Relaxed structures: amorphous Sb15Te65S20

A learned potential made each cell by melting and quenching, and DFT then relaxed it at 0 K.

A cell of the glass, with its volume free (S20Sb14Te64), relaxed in r2SCAN+rVV10:
98
Lattice="14.9245 0 0 0 14.9245 0 0 0 14.9245" pbc="T T T"
Te 12.986 9.389 0.137
Te 8.979 7.376 0.15
Te 10.203 12.364 0.319
Te 10.299 1.222 0.847
S 12.897 4.444 0.842
Te 6.345 2.132 1.026
Sb 14.537 2.648 1.047
Te 2.579 0.605 1.158
Te 1.941 9.366 1.392
Te 11.415 7.669 1.822
Te 7.991 5.431 2.007
Te 7.068 10.543 1.994
Te 6.387 13.226 2.008
Sb 14.352 5.978 2.117
Te 0.211 12.996 2.084
Te 12.212 14.473 2.154
S 1.107 4.143 2.28
Te 4.547 6.526 2.58
Te 9.737 10.875 2.67
Te 2.562 11.682 2.809
Te 9.258 1.686 3.411
Te 4.377 2.287 3.44
Te 2.058 7.534 3.492
Te 13.509 1.558 3.636
Te 11.261 3.601 3.938
S 13.918 9.163 3.989
Te 9.631 6.19 4.098
S 13.611 5.402 4.541
S 14.453 12.723 4.669
Te 4.955 0.019 4.938
Te 6.58 3.705 4.866
Sb 12.04 12.459 5.005
Te 8.314 13.285 4.963
Te 7.244 8.213 5.165
Te 5.215 10.156 5.158
Te 4.796 5.809 5.281
Sb 12.798 7.561 5.526
S 9.221 9.635 5.451
Te 2.344 14.302 5.517
Sb 14.882 10.32 5.996
Te 1.732 2.373 6.155
S 11.67 14.425 6.44
Te 7.923 0.568 6.588
Te 1.395 5.202 6.801
Te 3.427 8.931 6.828
S 12.629 10.932 6.931
Te 8.813 11.464 7.109
Te 8.005 5.013 7.21
S 14.509 8.04 7.214
Te 10.857 4.637 7.384
S 5.069 13.05 7.482
Te 4.333 2.537 7.689
Sb 14.255 1.707 7.979
S 14.847 13.973 8.028
Te 13.937 4.79 8.28
Sb 12.536 13.368 8.497
Sb 3.263 14.26 8.599
Te 7.076 2.969 8.923
Te 1.63 11.809 8.906
Te 8.592 13.955 9.087
Te 3.135 4.574 9.239
Te 9.736 9.304 9.385
S 12.115 0.851 9.501
Te 3.628 9.892 9.455
Te 5.813 6.963 9.676
Sb 6.074 12.356 9.657
Te 10.936 3.898 10.045
S 0.582 1.833 10.115
Te 13.929 9.699 10.229
S 4.577 13.913 10.773
Te 7.475 8.872 10.905
Te 11.7 7.844 11.081
Te 9.959 12.2 11.089
S 4.322 3.774 11.42
Sb 6.586 4.826 11.41
S 1.648 6.421 11.363
Sb 13.663 0.69 11.458
Sb 14.49 4.337 11.6
Te 1.65 12.605 11.741
Te 8.475 1.069 11.844
Te 9.832 5.724 11.807
Te 13.908 11.781 12.078
S 12.786 2.672 12.593
Te 10.668 14.483 12.676
S 13.289 6.331 12.826
Te 4.593 8.37 12.802
Sb 0.225 7.953 12.868
Te 6.7 11.59 13.061
S 1.159 3.442 13.326
Sb 2.765 5.326 13.356
Te 10.762 10.126 13.571
Te 8.31 2.931 13.897
Te 6.119 6.444 14.125
Te 6.365 14.032 14.238
Te 4.039 2.231 14.345
Te 0.913 14.08 14.322
Te 4.44 10.534 14.494
S 1.239 6.781 14.833

A cell of the glass, with its volume free (S20Sb16Te66), relaxed in r2SCAN+rVV10:
102
Lattice="15.0516 0 0 0 15.0516 0 0 0 15.0516" pbc="T T T"
S 5.082 5.515 0.009
S 10.697 7.142 0.847
S 1.41 13.9 0.77
Sb 5.131 0.112 0.877
Sb 0.295 1.032 0.926
Te 1.227 6.421 1.013
Te 7.08 2.19 1.113
Sb 4.665 7.795 1.073
Te 12.731 8.566 1.306
Te 7.337 12.276 1.357
Sb 14.21 12.448 1.391
Te 0.635 9.929 1.488
Te 4.295 11.313 1.681
S 13.121 0.053 1.811
Te 10.723 3.412 1.811
S 6.99 7.992 1.867
Te 11.519 10.997 1.881
Te 9.725 13.806 1.86
Te 13.546 3.982 2.452
Te 9.741 5.86 2.69
Sb 4.141 4.466 2.96
S 4.437 0.461 3.253
Te 8.167 0.594 3.346
S 4.236 6.855 3.418
Te 1.174 5.043 3.479
Sb 2.512 13.98 3.46
S 0.998 0.976 3.654
S 9.213 9.033 3.841
S 14.665 12.613 3.823
Te 7.06 4.062 3.931
Te 2.91 10.365 4.032
Te 6.569 12.2 4.091
Te 12.579 7.434 4.153
Sb 13.855 14.919 4.175
Te 10.719 1.992 4.568
Sb 6.961 9.189 4.828
Te 14.438 9.317 5.029
Te 13.242 3.289 5.147
Te 8.63 13.489 5.532
Te 4.325 3.232 5.553
S 11.454 11.287 5.614
Te 7.21 5.998 6.004
S 2.528 14.006 6.016
Sb 10.281 9.112 6.061
Te 1.598 2.965 6.194
Te 3.662 11.878 6.229
Te 1.165 7.727 6.368
Te 13.199 6.066 6.901
S 8.028 9.802 6.941
Te 10.359 5.523 6.987
Te 6.485 0.09 7.066
Te 10.974 0.513 7.089
Te 4.557 5.986 7.097
Te 14.893 11.474 7.507
Te 4.31 8.741 7.671
Te 12.16 11.686 7.902
S 12.912 8.088 8.414
Te 9.009 1.845 8.492
Te 1.652 4.43 8.594
Te 6.093 12.965 8.739
Te 4.677 1.599 8.842
Sb 0.086 8.922 9.014
Te 13.987 3.996 9.083
Te 14.892 14.474 9.208
Te 8.63 12.067 9.387
Te 10.399 4.102 9.473
Te 9.927 7.963 9.699
Te 6.219 3.629 9.791
Te 2.536 14.027 9.819
Te 7.311 7.072 9.914
Te 5.617 9.273 10.086
Te 2.679 11.327 10.566
Te 14.062 1.473 10.911
Te 13.763 10.956 10.862
S 11.445 13.894 11.129
Te 3.566 5.979 11.194
Te 15.047 6.568 11.328
Sb 8.999 14.063 11.368
S 2.624 2.256 11.605
Te 9.661 9.996 11.622
Te 10.389 2.886 12.504
Te 6.648 3.148 12.486
Te 2.03 8.033 12.638
Te 5.858 14.995 12.699
Te 12.738 6.399 12.852
Te 12.21 9.834 12.884
Sb 2.878 0.218 12.951
Sb 6.305 6.334 12.953
Te 5.88 12.199 13.034
Sb 3.627 3.879 13.2
Te 14.692 14.985 13.219
Te 3.227 11.542 13.345
S 9.223 12.451 13.299
Te 12.898 3.652 13.434
Sb 11.545 13.443 13.537
S 5.987 8.728 13.627
Te 0.195 10.167 13.757
S 8.543 6.351 13.935
Te 1.034 4.35 14.32
Te 10.07 0.779 14.376
Sb 8.211 8.626 14.84
S 3.335 1.68 15.037

A cell of the glass, with its volume free (S20Sb14Te64), relaxed in r2SCAN+rVV10:
98
Lattice="14.9398 0 0 0 14.9398 0 0 0 14.9398" pbc="T T T"
Te 2.981 8.321 0.211
Te 11.965 5.4 0.258
Sb 13.77 1.231 0.394
Sb 5.758 5.254 0.483
Te 13.837 8.896 0.995
Sb 7.242 2.138 1.187
S 14.882 3.157 1.346
S 11.512 12.045 1.412
Te 7.621 12.696 1.996
Te 0.961 13.517 2.043
Te 6.399 7.501 2.207
Sb 10.319 14.861 2.164
S 5.551 3.536 2.297
Te 1.479 9.466 2.261
S 12.587 0.812 2.529
S 9.354 2.285 2.527
Te 9.713 10.949 2.669
Sb 13.067 3.968 2.833
Te 3.551 13.5 2.82
Te 10.605 7.171 2.902
S 14.34 6.069 3.134
Te 4.137 10.745 3.345
Te 8.186 6.258 3.896
Sb 1.132 4.811 4.322
Te 5.981 0.841 4.415
Te 3.625 7.141 4.353
Te 14.64 13.658 4.594
Te 13.253 10.783 4.67
Te 6.831 13.172 4.822
S 7.782 10.271 4.875
S 14.439 3.084 5.005
Te 8.104 2.635 5.137
Te 11.757 8.352 5.167
Te 10.894 13.265 5.274
Te 5.125 5.116 5.593
Te 2.457 10.716 5.671
Te 10.803 4.434 5.966
Te 1.624 0.011 6.088
Te 12.032 1.97 6.141
Te 1.466 6.937 6.165
Sb 9.604 10.295 6.505
Te 9.677 0.413 6.555
Sb 6.34 8.72 6.595
Te 3.341 12.836 7.065
Te 14.43 10.228 7.215
Te 4.029 1.696 7.515
S 7.486 2.881 7.556
S 8.501 8.357 7.664
Te 5.408 6.257 8.086
Te 13.366 5.745 8.19
Te 7.851 12.342 8.188
Te 0.04 2.928 8.303
Sb 8.895 4.781 8.297
Te 12.818 13.835 8.256
Te 5.643 10.66 8.661
Te 2.66 3.728 8.757
Te 11.588 7.818 8.812
Te 12.319 11.137 8.864
Te 3.053 8.382 9.061
S 10.515 3.551 9.71
Te 0.256 14.039 9.74
Te 4.549 14.736 9.699
Te 1.127 10.322 9.976
Te 10.161 0.086 10.317
Te 0.287 6.127 10.274
Te 6.075 2.009 10.539
Te 9.54 12.355 10.537
S 7.419 4.717 10.632
Te 14.242 2.081 10.866
Sb 7.594 7.797 11.068
Te 10.565 7.298 11.358
Te 4.216 7.95 11.617
Sb 9.562 4.5 11.777
Te 4.488 5.232 11.898
Te 14.658 8.663 11.874
S 7.674 10.096 11.905
Sb 2.511 2.264 12.022
Te 13.53 4.633 11.986
Te 5.883 13.165 12.075
Te 3.711 11.356 12.157
Te 8.252 0.907 12.259
Te 14.299 13.619 12.322
S 5.058 2.279 12.709
S 2.292 4.633 12.804
S 7.73 6.981 13.364
Te 2.228 14.041 13.483
Te 14.226 10.887 13.868
Sb 10.905 11.538 13.942
Te 11.567 2.655 14.102
S 1.893 1.434 14.245
Te 10.455 14.896 14.159
Te 14.314 6.614 14.286
S 10.464 9.167 14.288
Sb 7.987 9.489 14.301
S 8.499 12.149 14.401
Te 4.988 13.961 14.64
Te 4.466 10.708 14.838
S 7.883 4.179 14.873

A cell of the glass, with its volume free (S20Sb16Te66), relaxed in r2SCAN+rVV10:
102
Lattice="15.051 0 0 0 15.051 0 0 0 15.051" pbc="T T T"
Te 7.087 3.646 0.575
Te 5.664 14.708 0.841
S 4.196 8.657 0.875
Te 1.914 3.255 1.123
Te 14.395 11.684 1.135
Te 12.965 3.955 1.292
Te 13.099 8.146 1.277
Te 5.828 5.846 1.575
Te 10.256 9.266 1.552
Te 7.457 10.204 1.605
Sb 2.612 10.342 1.737
Te 10.039 13.826 1.701
Te 14.756 0.74 1.912
Te 0.25 5.285 2.09
Te 9.699 1.442 2.497
Te 10.347 5.325 2.454
Te 3.02 14.517 2.678
Te 6.847 1.969 2.86
Te 8.063 6.99 2.888
Te 13.396 13.571 2.974
S 1.546 8.723 3.309
Te 5.214 12.953 3.3
Te 3.439 2.886 3.549
Te 3.309 5.662 3.878
Te 13.1 7.612 3.985
Sb 14.657 10.027 4.125
Te 15.024 1.52 4.692
Te 1.421 13.151 4.742
Sb 10.756 9.078 5.033
S 11.865 11.257 5.082
Te 8.675 13.657 5.182
Te 10.794 0.463 5.262
Te 12.833 3.237 5.279
Te 3.615 11.612 5.397
Te 5.454 8.297 5.465
Te 7.233 10.454 5.716
Sb 8.688 3.059 5.81
S 6.707 4.577 5.798
Te 1.182 5.295 5.839
Te 6.651 0.55 5.912
S 10.327 5.231 6.038
Sb 7.892 6.709 6.123
S 15.02 9.878 6.561
Te 4.129 2.663 6.778
Te 14.226 13.665 7.248
S 11.516 8.533 7.305
Te 2.011 7.397 7.418
Sb 12.835 10.762 7.424
Te 1.761 1.634 7.712
Te 13.815 3.983 7.769
Te 11.736 14.77 7.825
Te 4.601 6.706 8.146
S 9.125 2.81 8.241
Te 9.821 12.402 8.228
Te 2.488 13.981 8.307
Sb 10.052 5.097 8.522
Te 7.503 10.541 8.627
S 8.01 6.466 8.665
Te 3.2 10.736 8.725
Te 5.491 12.821 8.691
Sb 14.001 6.994 8.849
Te 7.234 0.076 8.984
Sb 5.885 2.916 9.264
S 4.203 4.97 9.863
Te 14.811 9.717 9.925
S 0.245 5.484 10.329
Te 13.357 0.88 10.442
Sb 14.101 13.073 10.417
S 12.098 7.1 10.564
S 4.292 1.708 10.699
Te 10.952 12.226 10.787
Te 1.762 14.048 10.986
Te 10.534 0.239 11.142
S 7.185 3.658 11.424
Te 2.785 11.004 11.52
Sb 5.866 5.736 11.677
Te 10.772 3.112 11.789
Te 5.216 12.836 11.787
Te 3.388 8.209 11.869
Sb 12.89 9.028 11.897
Te 7.635 14.851 11.875
Te 9.279 8.393 12.004
Te 7.274 10.293 11.966
Sb 1.636 2.757 12.08
Sb 13.933 5.343 12.401
Sb 5.256 2.28 12.921
S 13.611 12.726 12.859
Te 14.243 1.489 12.98
S 4.338 4.637 13.243
S 14.353 7.626 13.329
S 0.986 4.668 13.546
S 2.902 1.484 13.74
Te 8.195 6.669 13.888
Te 10.68 14.626 14.106
Te 10.309 2.453 14.445
Te 0.196 13.75 14.356
Sb 2.36 7.735 14.459
Te 7.968 11.852 14.495
Te 4.828 12.33 14.599
Te 10.741 5.612 14.723
S 1.328 9.985 14.682
Te 10.794 11.273 14.702

A cell of the glass, with its volume free (S20Sb14Te64), relaxed in r2SCAN+rVV10:
98
Lattice="14.736 0 0 0 14.736 0 0 0 14.736" pbc="T T T"
Te 14.243 2 0.199
Te 0.988 4.698 0.358
Te 14.28 8.466 0.389
Te 11.73 5.461 0.715
S 7.614 9.108 0.798
Te 6.149 4.24 1.222
Te 6.53 14.249 1.176
Te 3.217 6.46 1.254
Te 12.875 11.11 1.32
Te 9.283 1.438 1.373
Sb 3.231 14.032 1.701
S 3.271 1.743 1.761
Te 8.466 11.052 1.939
Te 11.633 2.834 2.252
S 0.783 14.158 2.329
Te 2.433 10.433 2.519
Te 11.086 13.117 2.541
Te 5.029 8.76 2.723
Te 14.197 5.053 2.819
Sb 5.523 1.9 2.898
Te 0.383 7.822 2.872
Te 10.82 7.956 2.938
Te 0.019 12.036 3.433
Sb 9.292 5.491 3.451
Te 6.219 12.785 3.646
Te 12.481 0.362 3.841
Te 2.504 4.237 3.942
S 4.917 3.958 4.277
Te 8.965 9.66 4.323
Te 8.169 2.02 4.637
Sb 1.688 1.125 4.997
Te 4.598 14.691 5.025
S 7.713 6.544 5.058
S 10.794 4.873 5.298
Te 2.603 10.757 5.339
Te 8.716 14.076 5.307
Te 4.371 8.568 5.395
Sb 12.308 7.163 5.456
Te 13.49 9.997 5.453
Te 14.037 2.578 6.126
Te 2.012 5.842 6.243
Te 11.121 11.422 6.311
S 0.75 13.774 6.257
Te 11.01 0.578 6.465
Te 6.667 10.571 6.626
S 10.554 8.126 6.877
S 2.979 1.933 6.953
Sb 9.111 6.117 7.055
Sb 6.129 2.63 7.262
Te 5.584 5.7 7.304
Te 14.073 0.227 7.756
S 13.136 5.748 7.986
Te 4.293 12.481 8.033
Sb 1.699 3.705 8.072
Te 8.523 12.146 8.084
S 2.762 10.702 8.177
S 8.156 3.265 8.505
Sb 11.68 3.75 8.474
Te 12.938 11.764 8.458
S 6.277 0.397 8.61
Te 7.317 8.172 8.61
Te 14.677 8.881 9.141
Te 4.401 4.226 9.315
Te 1.962 7.013 9.309
Te 10.443 0.258 9.454
S 13.448 2.781 9.889
Sb 12.453 7.221 9.902
Te 9.169 9.992 9.864
Te 3.105 14.362 9.855
Sb 7.889 1.401 10.136
Te 4.009 8.959 10.184
Te 0.741 13.137 10.414
S 10.661 4.688 10.517
Te 7.391 6.234 10.8
S 5.762 11.005 10.8
Te 11.483 12.314 10.782
S 13.794 6.163 11.673
Sb 12.648 3.979 11.92
S 12.397 10.188 12.007
Te 1.417 10.978 12.146
Te 0.668 2.055 12.338
Te 4.924 7.238 12.254
Te 9.349 7.637 12.348
Sb 4.415 12.469 12.301
Te 2.542 4.084 12.467
Te 6.736 14.225 12.577
Te 4.613 2.09 12.667
Sb 6.863 9.97 13.15
Te 6.827 3.643 13.34
Te 8.75 12.247 13.292
Te 10.142 1.367 13.429
Te 12.586 0.083 13.638
Te 10.933 10.014 13.891
Te 2.477 8.157 13.967
S 2.611 14.149 14.03
S 5.004 11.118 14.306
Te 0.776 12.513 14.357
Te 9.1 5.848 14.502

A cell of the glass, with its volume free (S20Sb16Te66), relaxed in r2SCAN+rVV10:
102
Lattice="15.0783 0 0 0 15.0783 0 0 0 15.0783" pbc="T T T"
Te 11.853 5.251 0.018
Sb 4.646 8.642 0.108
Te 1.161 11.637 0.088
Te 6.021 4.64 0.34
Te 9.884 7.293 0.333
Te 6.442 1.845 0.806
Te 12.452 14.126 1.171
Sb 5.667 12.481 1.327
Sb 3.231 2.13 1.544
Te 14.931 9.633 1.5
S 7.227 10.539 1.487
S 8.452 13.994 1.5
Sb 9.457 11.658 1.624
Te 9.98 3.19 1.654
Te 13.884 6.028 1.677
Sb 0.621 14.739 1.725
S 3.148 14.711 1.737
Te 3.196 5.754 1.751
Te 3.567 10.619 1.947
S 0.695 2.197 1.996
Te 7.286 6.157 2.425
Te 10.821 8.706 2.481
Te 7.772 2.224 3.249
Te 11.336 0.627 3.589
Te 1.366 6.961 3.59
Te 14.167 11.176 3.688
Te 10.503 4.803 3.897
Sb 8.477 14.403 3.949
Te 4.924 6.643 3.964
Te 5.631 13.358 4.056
Te 13.135 3.959 4.154
S 9.299 11.809 4.223
Te 3.803 2.366 4.297
S 0.422 14.85 4.416
Sb 0.981 2.106 4.641
Te 8.773 8.018 4.564
Sb 7.018 10.797 4.66
Te 12.862 8.296 5.121
Te 1.424 11.81 5.11
Te 12.677 14.258 5.587
Te 1.093 5.43 5.917
S 4.423 9.727 5.941
Te 6.695 4.39 6.308
Sb 1.966 9.269 6.317
Te 11.027 6.563 6.462
Te 6.567 7.179 6.471
Te 12.881 2.682 6.714
Te 7.014 0.778 6.915
S 7.238 11.377 7.084
S 14.058 8.867 7.177
Te 10.448 13.616 7.163
Te 9.623 1.754 7.268
Te 3.582 13.275 7.474
Te 1.918 1.604 7.746
Te 3.044 6.21 7.751
Te 13.032 5.153 8.027
S 0.179 14.967 8.014
Te 10.513 10.181 8.13
Sb 4.979 10.809 8.059
Te 13.206 10.967 8.088
Te 4.603 4.022 8.25
Te 8.936 4.337 8.296
Sb 1.108 12.256 8.419
S 2.117 9.921 8.696
Te 5.899 0.513 9.434
Te 10.983 7.711 9.621
S 12.463 1.513 9.665
Te 0.636 3.293 9.716
Sb 11.021 14.621 9.843
S 7.331 6.592 10.076
Te 7.375 13.004 10.17
S 13.027 13.287 10.283
Sb 14.514 0.267 10.403
Te 11.101 4.64 10.371
Te 15.059 7.169 10.748
S 4.338 8.139 10.718
Te 9.972 11.3 10.853
S 1.174 12.783 10.89
Te 7.687 2.235 11.12
Te 3.435 13.65 11.092
Sb 6.662 8.67 11.323
Te 3.11 2.621 11.4
Te 14.153 4.818 12.086
Sb 6.766 5.259 12.069
Te 11.312 8.969 12.124
Sb 3.108 9.74 12.167
Te 3.107 5.154 12.508
Te 14.117 8.968 12.542
Te 5.46 1.293 12.75
Te 9.324 4.156 12.76
Te 7.272 13.448 12.883
S 6.882 7.389 13.415
S 5.115 10.429 13.437
Te 9.775 12.35 13.606
Te 0.711 0.44 13.845
Te 13.685 12.589 13.939
Te 3.324 14.099 13.864
S 2.553 8.125 13.974
Te 11.331 0.558 14.213
Te 13.455 2.308 14.193
Te 0.926 4.886 14.242
S 12.159 10.786 14.396
